Relaxed surfaces of Y2Pt3Cu (R-3m)

Miller indices refer to the conventional cell with roughly a = 5.5 Å, c = 12.4 Å. A slab's termination, or an adsorbate's site, needn't be the most stable one. Unless it was free, the lattice is the bulk crystal's, which may come from another functional.

A (10-11) slab (8 Cu, 24 Pt and 16 Y atoms), relaxed in r2SCAN with the first 26 atoms held:
48
Lattice="5.4872 0 0 0 8.8809 0 0 0 33.0576" pbc="T T F"
Y 2.744 2.645 12.089
Y 0 7.085 12.089
Pt 0 4.118 12.652
Pt 2.744 8.558 12.652
Y 0 1.151 13.215
Y 2.744 5.591 13.215
Cu 2.744 1.05 14.872
Pt 1.372 3.27 14.872
Pt 4.115 3.27 14.872
Cu 0 5.491 14.872
Pt 1.372 7.711 14.872
Pt 4.115 7.711 14.872
Y 0 0.949 16.529
Y 2.744 5.39 16.529
Pt 2.744 2.423 17.091
Pt 0 6.863 17.091
Y 0 3.896 17.654
Y 2.744 8.337 17.654
Pt 1.372 1.575 19.311
Pt 4.115 1.575 19.311
Cu 2.744 3.795 19.311
Pt 1.372 6.016 19.311
Pt 4.115 6.016 19.311
Cu 0 8.236 19.311
Y 0 3.695 20.968
Y 2.744 8.135 20.968
Y 0 4.358 7.832
Pt 2.744 5.285 8.218
Pt 0 1.663 8.265
Y 2.744 2.321 8.492
Y 0 7.71 8.681
Cu 2.744 7.202 10.33
Pt 1.373 0.542 10.493
Pt 4.114 0.542 10.493
Cu 0 2.78 10.514
Pt 1.383 5.017 10.513
Pt 4.105 5.017 10.513
Pt 0 0.754 21.52
Pt 2.744 5.219 21.537
Y 2.744 2.2 22.001
Y 0 6.565 22.632
Pt 1.375 4.121 23.632
Pt 4.112 4.121 23.632
Pt 1.441 8.829 23.638
Pt 4.047 8.829 23.638
Cu 2.744 6.559 23.708
Cu 0 2.04 23.897
Y 2.744 2.042 25.207

A (10-11) slab (4 Cu, 12 Pt and 8 Y atoms), relaxed in r2SCAN with the first 12 atoms held:
24
Lattice="5.2197 0 0 -2.3355 4.668 0 0 0 31.4005" pbc="T T F"
Y -0.808 3.724 12.089
Pt 1.716 2.165 12.652
Y 4.241 0.605 13.215
Pt 1.716 0.552 14.872
Cu 0.549 2.886 14.872
Pt 3.159 2.886 14.872
Y 4.412 0.499 16.529
Pt -0.619 3.608 17.091
Y 1.905 2.048 17.654
Pt -0.619 1.995 19.311
Cu -1.787 4.329 19.311
Pt 0.823 4.329 19.311
Y 1.589 2.243 7.602
Pt 3.96 0.779 8.169
Y -0.959 3.818 8.855
Pt 0.283 1.446 10.399
Cu 2.885 1.442 10.439
Pt 1.718 3.768 10.399
Y 2.094 1.931 20.984
Pt 4.562 0.406 21.509
Y -0.374 3.456 22.42
Pt 0.914 1.098 23.569
Pt 2.311 3.36 23.569
Cu 3.477 1.077 23.728

A (20-25) slab (12 Cu, 36 Pt and 24 Y atoms), relaxed in r2SCAN:
72
Lattice="5.4872 0 0 0 22.9401 0 0 0 25.6119" pbc="T T F"
Y 2.744 16.483 8.028
Cu 0 22.896 8.017
Y 0 4.972 8.116
Pt 2.744 19.408 8.549
Pt 0 7.971 8.603
Y 0 19.667 8.619
Pt 1.39 2.127 8.82
Pt 4.098 2.127 8.82
Pt 1.373 13.661 8.797
Pt 4.114 13.661 8.797
Y 0 10.763 8.932
Y 2.744 8.551 9.21
Y 2.744 22.15 9.162
Cu 2.744 4.163 9.332
Cu 0 15.727 9.253
Pt 2.744 11.582 9.88
Pt 1.369 6.086 10.316
Pt 4.118 6.086 10.316
Pt 1.396 17.634 10.259
Pt 4.091 17.634 10.259
Pt 0 0.427 10.427
Y 2.744 14.904 10.88
Y 0 3.327 10.989
Cu 0 8.132 11.103
Cu 2.744 19.751 11.092
Y 0 13.006 11.233
Y 2.744 1.542 11.43
Pt 1.378 10.198 11.78
Pt 4.109 10.198 11.78
Pt 2.744 4.441 12.013
Pt 0 16.023 11.951
Pt 1.363 21.756 12.071
Pt 4.124 21.756 12.071
Y 0 19.043 12.35
Y 2.744 7.496 12.486
Cu 2.744 12.258 12.59
Cu 0 0.838 13.022
Y 0 5.6 13.126
Y 2.744 16.993 13.262
Pt 1.38 14.28 13.541
Pt 4.107 14.28 13.541
Pt 0 8.655 13.598
Pt 2.744 20.014 13.661
Pt 1.366 2.899 13.832
Pt 4.122 2.899 13.832
Y 0 11.555 14.182
Y 2.744 0.09 14.379
Cu 2.744 4.964 14.509
Cu 0 16.285 14.52
Y 2.744 9.769 14.622
Y 0 21.133 14.732
Pt 2.744 12.67 15.184
Pt 1.374 7.01 15.296
Pt 4.113 7.01 15.296
Pt 1.347 18.403 15.353
Pt 4.14 18.403 15.353
Pt 0 1.514 15.732
Cu 0 8.933 16.28
Y 0 4.545 16.402
Cu 2.744 20.31 16.359
Y 0 13.886 16.45
Y 2.744 2.333 16.68
Pt 1.354 10.97 16.791
Pt 4.133 10.97 16.791
Pt 1.37 22.376 16.815
Pt 4.117 22.376 16.815
Pt 2.744 5.125 17.008
Y 2.744 16.369 16.993
Pt 0 16.629 17.063
Y 2.744 8.125 17.496
Cu 2.744 13.14 17.595
Y 0 19.554 17.584

A (0001) slab (8 Cu, 24 Pt and 16 Y atoms), relaxed in r2SCAN with the first 22 atoms held:
48
Lattice="5.4872 0 0 0 9.5041 0 0 0 31.8934" pbc="T T F"
Cu 0 0 12.295
Cu 2.744 4.752 12.295
Y 2.744 1.584 12.792
Y 0 6.336 12.792
Pt 0 1.584 14.37
Pt 1.372 3.96 14.37
Pt 4.115 3.96 14.37
Pt 2.744 6.336 14.37
Pt 1.372 8.712 14.37
Pt 4.115 8.712 14.37
Y 2.744 1.584 15.947
Y 0 6.336 15.947
Cu 0 3.168 16.444
Cu 2.744 7.92 16.444
Y 0 0 16.941
Y 2.744 4.752 16.941
Pt 2.744 0 18.518
Pt 1.372 2.376 18.518
Pt 4.115 2.376 18.518
Pt 0 4.752 18.518
Pt 1.372 7.128 18.518
Pt 4.115 7.128 18.518
Y 0 9.412 7.916
Cu 2.744 1.241 8.189
Cu 0 6.461 8.183
Y 2.744 7.011 8.247
Y 0 3.518 8.583
Pt 2.744 3.166 10.175
Pt 1.371 5.494 10.242
Pt 4.116 5.494 10.242
Pt 1.364 0.848 10.273
Pt 4.124 0.848 10.273
Pt 0 7.92 10.287
Y 2.744 7.965 11.582
Y 0 3.12 11.764
Y 0 0.139 20.111
Y 2.744 4.61 20.123
Cu 2.744 1.584 20.582
Cu 0 6.342 20.584
Y 2.744 7.88 20.985
Y 0 3.168 21.896
Pt 2.744 3.184 22.549
Pt 1.398 0.653 22.551
Pt 4.089 0.653 22.551
Pt 1.42 5.629 22.586
Pt 4.067 5.629 22.586
Pt 0 7.897 22.704
Y 2.744 7.871 24.059

A (01-12) slab (8 Cu, 24 Pt and 16 Y atoms), relaxed in r2SCAN:
48
Lattice="5.2197 0 0 0 10.9743 0 0 0 30.4067" pbc="T T F"
Cu 2.77 8.231 7.744
Pt 0.002 8.231 7.97
Y 4.348 5.573 8.561
Y 4.348 10.889 8.561
Pt 1.673 1.431 9.6
Pt 1.673 4.056 9.6
Pt 1.714 6.844 9.576
Pt 1.714 9.618 9.576
Y 4.414 2.744 10.449
Y 4.325 8.231 10.536
Cu 0.57 5.502 11.446
Pt 3.194 5.49 11.385
Cu 0.57 10.959 11.446
Pt 3.194 10.971 11.385
Y 1.9 2.744 12.345
Y 1.847 8.231 12.424
Pt 4.604 1.374 13.301
Pt 4.604 4.113 13.301
Pt 4.587 6.848 13.344
Pt 4.587 9.613 13.344
Y 2.079 0.023 14.239
Y 2.079 5.465 14.239
Pt 0.846 2.744 15.174
Cu 3.46 2.744 15.201
Pt 0.8 8.231 15.233
Cu 3.405 8.231 15.206
Y 4.786 5.51 16.168
Y 4.786 10.952 16.168
Pt 2.279 1.361 17.063
Pt 2.279 4.126 17.063
Pt 2.262 6.862 17.106
Pt 2.262 9.6 17.106
Y 5.018 2.744 17.982
Y 4.966 8.231 18.062
Cu 1.076 0.015 18.961
Pt 3.671 0.003 19.021
Cu 1.076 5.472 18.961
Pt 3.671 5.484 19.021
Y 2.541 2.744 19.871
Y 2.452 8.231 19.958
Pt 5.151 1.356 20.83
Pt 5.151 4.131 20.83
Pt 5.193 6.918 20.807
Pt 5.193 9.543 20.807
Y 2.518 0.086 21.846
Y 2.518 5.401 21.846
Pt 1.644 2.744 22.437
Cu 4.096 2.744 22.663

A (11-23) slab (10 Cu, 30 Pt and 20 Y atoms), relaxed in r2SCAN:
60
Lattice="9.3522 0 0 2.607 10.1086 0 0 0 26.7419" pbc="T T F"
Pt 3.578 5.624 7.972
Y 3.779 8.423 8.243
Y 8.221 4.159 8.52
Y 9.693 9.238 8.581
Cu 4.669 1.225 8.838
Cu 5.905 6.352 8.817
Pt 10.628 6.576 8.801
Pt 9.437 1.069 8.915
Pt 5.337 3.891 8.94
Y 2.216 3.127 8.956
Pt 6.538 9.003 8.982
Pt 6.871 1.906 9.955
Pt 8.116 6.945 9.981
Y 3.404 5.726 10.691
Y 2.068 0.297 10.804
Pt 9.746 4.961 10.889
Cu 9.107 2.475 11.048
Pt 4.374 2.431 11.052
Pt 5.656 7.552 11.11
Cu 10.32 7.547 11.169
Pt 10.922 10.069 11.207
Y 6.583 4.589 11.361
Y 7.876 9.611 11.373
Pt 1.989 3.098 12.146
Pt 3.235 8.197 12.337
Y 6.686 1.696 13.08
Y 7.978 6.807 13.143
Cu 4.208 3.741 13.313
Pt 8.932 3.803 13.276
Pt 3.565 1.209 13.371
Pt 4.868 6.263 13.371
Cu 5.529 8.786 13.429
Pt 10.157 8.724 13.466
Y 1.759 5.72 13.599
Y 0.444 0.722 13.662
Pt 6.502 4.33 14.405
Pt 7.747 9.429 14.596
Y 1.861 2.916 15.369
Y 3.154 7.938 15.38
Pt 8.167 2.458 15.535
Pt 4.081 4.975 15.632
Cu 8.769 4.98 15.573
Pt 5.363 10.096 15.69
Cu 9.982 10.052 15.693
Y 5.062 2.121 15.938
Pt 9.343 7.566 15.852
Y 6.333 6.801 16.051
Pt 0.258 0.513 16.787
Pt 1.621 5.582 16.761
Pt 7.046 1.349 17.827
Pt 3.199 3.524 17.76
Pt 4.4 8.636 17.802
Y 7.521 9.4 17.786
Cu 2.461 1.193 17.904
Pt 8.462 5.951 17.941
Cu 3.832 6.175 17.924
Y 9.396 3.289 18.161
Y 10.868 8.368 18.222
Y 5.958 4.104 18.499
Pt 6.159 6.902 18.77

A (10-14) slab (5 Cu, 15 Pt and 10 Y atoms), relaxed in r2SCAN:
30
Lattice="5.4872 0 0 0 7.5733 0 0 0 28.3149" pbc="T T F"
Y 2.769 0.847 7.902
Pt 3.79 5.73 7.958
Cu 0.035 7.219 8.929
Pt 2.765 3.47 8.954
Y 0.039 3.904 9.408
Pt 1.425 1.349 10.297
Pt 4.161 1.398 10.333
Y 2.763 6.059 10.396
Cu 2.731 3.238 11.548
Pt 0.031 6.957 11.564
Y 0.017 2.347 12.711
Y 2.755 0.356 12.932
Pt 1.363 5.02 12.894
Pt 4.147 5.025 12.868
Pt 2.773 3.03 14.157
Cu 0.002 6.817 14.157
Pt 1.363 1.041 15.421
Pt 4.147 1.035 15.447
Y 2.755 5.705 15.382
Y 0.017 3.713 15.604
Cu 2.731 2.823 16.767
Pt 0.031 6.677 16.751
Y 2.763 0.002 17.919
Pt 1.425 4.712 18.018
Pt 4.161 4.663 17.982
Y 0.039 2.156 18.907
Pt 2.765 2.59 19.361
Cu 0.035 6.415 19.386
Pt 3.79 0.331 20.357
Y 2.769 5.213 20.413

A (11-20) slab (5 Cu, 15 Pt and 10 Y atoms), relaxed in r2SCAN:
30
Lattice="5.2197 0 0 -0.5487 7.5533 0 0 0 29.0179" pbc="T T F"
Pt 3.564 5.237 7.927
Y 3.628 2.629 8.773
Y 0.94 4.859 8.989
Cu 5.215 0.028 9.165
Pt 2.56 0.029 9.36
Pt 1.041 2.153 10.091
Pt 3.558 5.731 10.506
Y 3.909 1.038 11.748
Cu 2.355 3.77 11.718
Pt -0.247 3.829 11.817
Y 0.839 6.609 11.86
Pt 1.212 1.871 13.08
Pt 3.493 5.65 13.172
Pt 2.614 0.005 14.509
Cu 5.214 0.033 14.509
Y 3.704 2.819 14.509
Y 0.995 4.691 14.509
Pt 3.493 5.65 15.846
Pt 1.212 1.871 15.938
Pt -0.247 3.829 17.201
Y 0.839 6.609 17.158
Y 3.909 1.038 17.27
Cu 2.355 3.77 17.3
Pt 3.558 5.731 18.512
Pt 1.041 2.153 18.927
Pt 2.56 0.029 19.658
Cu 5.215 0.028 19.853
Y 0.94 4.859 20.029
Y 3.628 2.629 20.245
Pt 3.564 5.237 21.091

A (01-15) slab (10 Cu, 30 Pt and 20 Y atoms), relaxed in r2SCAN:
60
Lattice="5.4872 0 0 0 17.8814 0 0 0 26.3243" pbc="T T F"
Pt 2.744 2.936 8.01
Y 0 6.986 8.528
Y 2.744 15.89 8.493
Cu 2.744 5.297 8.718
Y 0 3.374 8.788
Cu 0 14.093 8.785
Pt 1.419 0.709 8.882
Pt 4.068 0.709 8.882
Y 2.744 12.33 8.91
Pt 1.308 9.806 8.997
Pt 4.179 9.806 8.997
Pt 2.744 7.665 9.846
Pt 0 16.535 9.863
Y 2.744 2.771 10.703
Y 0 11.678 10.753
Pt 1.347 5.556 10.899
Pt 4.14 5.556 10.899
Pt 1.398 14.409 10.898
Pt 4.089 14.409 10.898
Cu 0 1.035 10.95
Cu 2.744 9.962 11.064
Y 0 8.406 11.33
Y 2.744 17.334 11.266
Pt 0 3.436 11.976
Pt 2.744 12.345 12.054
Y 2.744 7.366 12.832
Y 0 16.297 12.796
Pt 1.369 1.309 13.113
Pt 4.118 1.309 13.113
Cu 0 5.774 13.162
Pt 1.369 10.24 13.212
Pt 4.118 10.24 13.212
Cu 2.744 14.715 13.162
Y 2.744 4.183 13.492
Y 0 13.133 13.529
Pt 0 8.112 14.348
Pt 2.744 17.085 14.27
Y 0 3.142 14.994
Y 2.744 12.096 15.058
Cu 2.744 1.586 15.26
Pt 1.347 5.992 15.425
Pt 4.14 5.992 15.425
Cu 0 10.514 15.374
Pt 1.398 15.02 15.426
Pt 4.089 15.02 15.426
Y 2.744 8.778 15.621
Y 0 17.752 15.572
Pt 2.744 3.884 16.478
Pt 0 12.895 16.462
Pt 1.308 1.742 17.327
Pt 4.179 1.742 17.327
Pt 1.419 10.839 17.442
Pt 4.068 10.839 17.442
Y 2.744 17.1 17.414
Y 0 8.174 17.536
Cu 0 15.337 17.54
Cu 2.744 6.252 17.607
Y 0 4.563 17.796
Y 2.744 13.54 17.831
Pt 2.744 8.612 18.314

A (10-17) slab (14 Cu, 42 Pt and 28 Y atoms), relaxed in r2SCAN with the first 30 atoms held:
84
Lattice="5.4872 0 0 0 23.6773 0 0 0 26.956" pbc="T T F"
Pt 1.372 2.892 11.813
Pt 4.115 2.892 11.813
Cu 2.744 8.812 11.813
Pt 1.372 14.731 11.813
Pt 4.115 14.731 11.813
Cu 0 20.65 11.813
Y 2.744 5.67 12.457
Y 0 17.509 12.457
Pt 2.744 0.667 12.645
Pt 0 12.506 12.645
Y 0 7.502 12.833
Y 2.744 19.341 12.833
Cu 0 4.361 13.478
Pt 1.372 10.28 13.478
Pt 4.115 10.28 13.478
Cu 2.744 16.199 13.478
Pt 1.372 22.119 13.478
Pt 4.115 22.119 13.478
Y 0 1.219 14.123
Y 2.744 13.058 14.123
Pt 2.744 8.055 14.311
Pt 0 19.893 14.311
Y 2.744 3.051 14.499
Y 0 14.89 14.499
Pt 1.372 5.829 15.143
Pt 4.115 5.829 15.143
Cu 0 11.749 15.143
Pt 1.372 17.668 15.143
Pt 4.115 17.668 15.143
Cu 2.744 23.587 15.143
Pt 2.744 2.357 7.932
Y 0 8.7 8.045
Y 2.744 20.526 8.033
Cu 0 5.773 8.58
Cu 2.744 17.547 8.571
Pt 1.385 23.568 8.706
Pt 4.102 23.568 8.706
Y 0 2.6 8.846
Pt 1.345 11.733 8.809
Pt 4.142 11.733 8.809
Y 2.744 14.448 9.131
Y 2.744 4.774 9.298
Pt 2.744 9.509 9.274
Y 0 16.784 9.287
Pt 0 21.372 9.281
Cu 0 13.523 10.002
Cu 2.744 1.441 10.212
Pt 1.376 7.354 10.18
Pt 4.111 7.354 10.18
Pt 1.364 19.201 10.167
Pt 4.123 19.201 10.167
Y 0 10.166 10.83
Y 2.744 22.014 10.811
Pt 0 5.071 10.99
Pt 2.744 16.938 11.007
Y 0 0.175 11.185
Y 2.744 11.97 11.233
Y 2.744 20.429 15.723
Y 0 8.547 15.771
Pt 2.744 15.461 15.949
Pt 0 3.651 15.966
Y 2.744 10.385 16.145
Y 0 22.233 16.126
Cu 2.744 7.281 16.744
Pt 1.376 1.367 16.776
Pt 4.111 1.367 16.776
Pt 1.364 13.198 16.789
Pt 4.123 13.198 16.789
Cu 0 18.876 16.954
Y 2.744 3.948 17.658
Pt 0 11.027 17.675
Y 0 15.615 17.669
Pt 2.744 22.89 17.682
Y 2.744 17.951 17.825
Y 0 6.122 18.11
Pt 1.345 20.665 18.147
Pt 4.142 20.665 18.147
Pt 1.385 8.83 18.25
Pt 4.102 8.83 18.25
Cu 0 2.948 18.376
Cu 2.744 14.852 18.385
Y 0 0.022 18.911
Y 2.744 11.873 18.923
Pt 2.744 6.365 19.024

A (21-31) slab (6 Cu, 18 Pt and 12 Y atoms), relaxed in r2SCAN with the first 14 atoms held:
36
Lattice="5.2197 0 0 1.7868 11.6575 0 0 0 25.7408" pbc="T T F"
Y 3.692 1.449 10.98
Pt 5.839 8.208 11.205
Y 0.979 3.31 11.431
Pt 1.168 0.221 12.094
Pt 2.061 6.05 12.094
Cu 4.671 6.05 12.094
Y 3.143 8.79 12.758
Pt 3.503 3.892 12.983
Y 5.65 10.651 13.208
Cu 2.335 1.733 13.872
Pt 4.945 1.733 13.872
Pt 5.839 7.562 13.872
Y 0.808 4.474 14.535
Pt 2.955 11.233 14.761
Pt 3.442 5.482 7.962
Y 5.664 11.641 8.036
Cu 2.336 2.991 8.62
Pt 5.953 8.78 8.559
Pt 4.944 2.934 8.795
Y 6.052 5.772 9.071
Y 3.358 8.016 9.24
Pt 1.243 0.838 9.344
Cu 1.858 10.377 10.338
Pt 3.445 4.507 10.375
Pt 4.502 10.44 10.376
Y 3.322 6.342 14.957
Cu 1.724 9.1 15.637
Pt 4.311 9.052 15.581
Pt 3.589 2.945 15.847
Y 5.47 11.554 16.548
Pt 5.762 7.012 16.625
Y 1.008 2.095 16.874
Pt 2.086 4.887 17.044
Cu 4.659 4.829 17.198
Pt 2.864 10.864 17.389
Y 3.157 7.866 17.886

A (12-32) slab (6 Cu, 18 Pt and 12 Y atoms), relaxed in r2SCAN with the first 15 atoms held:
36
Lattice="7.5733 0 0 -3.2194 8.2769 0 0 0 25.2165" pbc="T T F"
Y 3.301 7.975 10.664
Pt 5.774 2.592 11.101
Cu 0.378 6.731 11.101
Y 5.029 5.486 11.539
Pt 1.799 0.136 11.964
Pt 0.189 4.275 11.964
Y 2.923 3.064 12.39
Cu 0 1.819 12.827
Pt 2.177 5.957 12.827
Y 4.651 0.574 13.264
Pt 5.774 3.501 13.69
Pt 4.165 7.64 13.69
Y -0.675 6.429 14.115
Pt 1.799 1.046 14.553
Cu 3.976 5.184 14.553
Pt 1.734 4.458 7.825
Cu 4.312 8.15 7.831
Y 1.224 7.257 8.082
Pt 6.002 1.595 8.624
Y -0.903 4.488 8.697
Pt 4.097 5.837 8.741
Pt -1.345 7.358 9.316
Cu 3.975 3.316 9.366
Y 1.272 2.013 9.465
Pt 3.834 0.871 10.244
Pt 2.191 4.958 10.334
Y 0.895 3.837 14.942
Pt 3.655 2.79 15.412
Pt 2.453 7.08 15.692
Cu 3.599 0.243 16.165
Y 6.124 1.763 16.362
Pt 5.616 4.602 16.355
Pt 0.245 5.987 16.713
Y -2.463 7.482 16.701
Pt 1.345 2.02 16.994
Y 2.974 4.684 17.393

A (02-21) slab (10 Cu, 30 Pt and 20 Y atoms), relaxed in r2SCAN with the first 18 atoms held:
60
Lattice="8.8809 0 0 3.3903 10.4375 0 0 0 26.9693" pbc="T T F"
Y 4.541 4.294 11.447
Y 6.236 9.513 11.447
Cu 8.881 2.885 12.318
Cu 10.576 8.103 12.318
Y 4.34 1.475 13.189
Y 6.035 6.694 13.189
Pt 1.373 0.996 13.485
Pt 2.22 3.606 13.485
Pt 6.661 3.606 13.485
Pt 3.068 6.215 13.485
Pt 3.915 8.825 13.485
Pt 8.356 8.825 13.485
Y 7.287 0.518 13.78
Y 8.982 5.737 13.78
Cu 4.44 4.327 14.652
Cu 6.136 9.546 14.652
Y 8.78 2.917 15.523
Y 10.475 8.136 15.523
Cu 8.921 0.177 7.802
Y 9.885 3.233 7.751
Y 7.697 9.192 8.48
Y 6.384 3.557 8.65
Pt 6.677 0.477 8.769
Pt 8.52 5.567 8.791
Pt 2.256 0.773 8.855
Pt 3.345 3.356 8.976
Y 10.831 7.986 9.017
Pt 4.777 8.701 9.009
Pt 3.938 5.867 9.051
Cu 6.199 6.71 9.921
Cu 4.495 1.341 9.978
Y 8.784 0.397 10.631
Y 10.368 5.042 10.727
Pt 8.424 7.401 10.999
Pt 2.307 2.137 11.185
Pt 6.59 2.193 11.18
Pt 7.432 4.822 11.206
Pt 3.983 7.405 11.223
Pt 9.212 9.978 11.178
Pt 2.153 5.026 15.746
Pt 5.805 2.453 15.791
Pt 7.584 7.609 15.763
Pt 8.427 10.238 15.79
Pt 3.829 10.293 15.785
Pt 6.593 5.029 15.97
Y 4.649 7.388 16.242
Y 2.842 1.596 16.338
Cu 7.132 0.652 16.992
Cu 8.817 5.72 17.048
Pt 2.198 6.563 17.918
Pt 1.358 3.73 17.961
Y 4.186 4.445 17.952
Pt 11.671 9.074 17.993
Pt 0.489 1.22 18.115
Pt 4.949 1.516 18.2
Pt 6.497 6.864 18.179
Y 8.632 8.873 18.319
Y 7.32 3.238 18.49
Cu 2.705 1.816 19.168
Y 5.131 9.198 19.218
